Relaxed surfaces of N3Hf6Tl2Cd4 (C2/m)

Miller indices refer to the conventional cell with roughly a = 5.6 Å, b = 9.6 Å, c = 9.6 Å, beta = 90.6°. A slab's termination, or an adsorbate's site, needn't be the most stable one. Unless it was free, the lattice is the bulk crystal's, which may come from another functional.

A (001) slab (4 Cd, 6 Hf, 3 N and 2 Tl atoms), relaxed in RPBE:
15
Lattice="5.7088 0 0 2.8544 4.9467 0 0 0 22.4713" pbc="T T F"
Tl 1.863 0 7.358
Cd 4.718 1.651 7.524
Cd 7.572 3.296 7.524
Hf 3.762 0 10.001
Hf 6.62 1.647 10.003
Hf 3.766 3.3 10.003
N 5.668 0 11.236
N 2.813 1.638 11.236
N 5.668 3.308 11.236
Hf 1.864 0 12.471
Hf 4.715 1.647 12.468
Hf 7.57 3.3 12.468
Cd 6.618 1.651 14.947
Cd 3.763 3.296 14.947
Tl 3.764 0 15.113

A (001) slab with O added as an adsorbate (12 Cd, 18 Hf, 9 N, 1 O and 6 Tl atoms), relaxed in RPBE with the first 27 atoms held:
46
Lattice="8.5632 4.9467 0 -8.5632 4.9467 0 0 0 22.4713" pbc="T T F"
Tl -6.7 4.947 6.108
Tl -0.991 4.947 6.108
Tl 4.718 4.947 6.108
Cd -0.991 1.651 6.274
Cd -3.845 3.296 6.274
Cd 1.864 3.296 6.274
Cd -3.845 6.598 6.274
Cd 1.864 6.598 6.274
Cd -0.991 8.242 6.274
Hf 0.911 1.647 8.753
Hf -1.943 3.3 8.753
Hf 3.766 3.3 8.753
Hf -4.801 4.947 8.751
Hf 0.908 4.947 8.751
Hf 6.617 4.947 8.751
Hf -1.943 6.594 8.753
Hf 3.766 6.594 8.753
Hf 0.911 8.247 8.753
N 2.813 1.638 9.986
N -0.041 3.308 9.986
N 5.668 3.308 9.986
N -2.895 4.947 9.986
N 2.813 4.947 9.986
N 8.522 4.947 9.986
N -0.041 6.585 9.986
N 5.668 6.585 9.986
N 2.813 8.255 9.986
Hf -0.994 1.647 11.187
Hf -3.846 3.299 11.242
Hf 1.863 3.302 11.234
Hf -6.701 4.948 11.246
Hf -0.99 4.95 11.239
Hf 4.72 4.943 11.244
Hf -3.85 6.59 11.202
Hf 1.859 6.591 11.201
Hf -0.997 8.246 11.239
Cd 0.857 1.63 13.685
Cd -1.938 3.242 13.685
Cd 3.732 3.306 13.734
Cd 3.739 6.532 13.724
Cd -1.922 6.573 13.734
Cd 0.865 8.192 13.723
Tl -4.895 4.782 13.881
Tl 0.893 4.92 13.89
Tl 6.63 4.967 13.852
O -3.852 6.589 14.795

A (001) slab with O added as an adsorbate (12 Cd, 18 Hf, 9 N, 1 O and 6 Tl atoms), relaxed in RPBE with the first 27 atoms held:
46
Lattice="8.5632 4.9467 0 -8.5632 4.9467 0 0 0 22.4713" pbc="T T F"
Tl -6.7 4.947 6.108
Tl -0.991 4.947 6.108
Tl 4.718 4.947 6.108
Cd -0.991 1.651 6.274
Cd -3.845 3.296 6.274
Cd 1.864 3.296 6.274
Cd -3.845 6.598 6.274
Cd 1.864 6.598 6.274
Cd -0.991 8.242 6.274
Hf 0.911 1.647 8.753
Hf -1.943 3.3 8.753
Hf 3.766 3.3 8.753
Hf -4.801 4.947 8.751
Hf 0.908 4.947 8.751
Hf 6.617 4.947 8.751
Hf -1.943 6.594 8.753
Hf 3.766 6.594 8.753
Hf 0.911 8.247 8.753
N 2.813 1.638 9.986
N -0.041 3.308 9.986
N 5.668 3.308 9.986
N -2.895 4.947 9.986
N 2.813 4.947 9.986
N 8.522 4.947 9.986
N -0.041 6.585 9.986
N 5.668 6.585 9.986
N 2.813 8.255 9.986
Hf -0.994 1.645 11.213
Hf -3.854 3.308 11.218
Hf -0.995 4.947 11.195
Hf 4.72 4.945 11.218
Hf 1.862 6.598 11.192
Hf -0.996 8.251 11.197
Hf 1.859 3.303 11.276
Hf -6.7 4.936 11.254
Hf -3.837 6.59 11.253
Cd 0.865 1.535 13.737
Cd -2.003 3.225 13.67
Cd 3.873 3.276 13.738
Cd -1.923 6.576 13.741
Cd 3.846 6.6 13.676
Cd 0.906 8.213 13.742
Tl 0.988 4.783 13.844
Tl -4.812 4.954 13.883
Tl 6.593 4.977 13.87
O -0.008 6.527 14.892
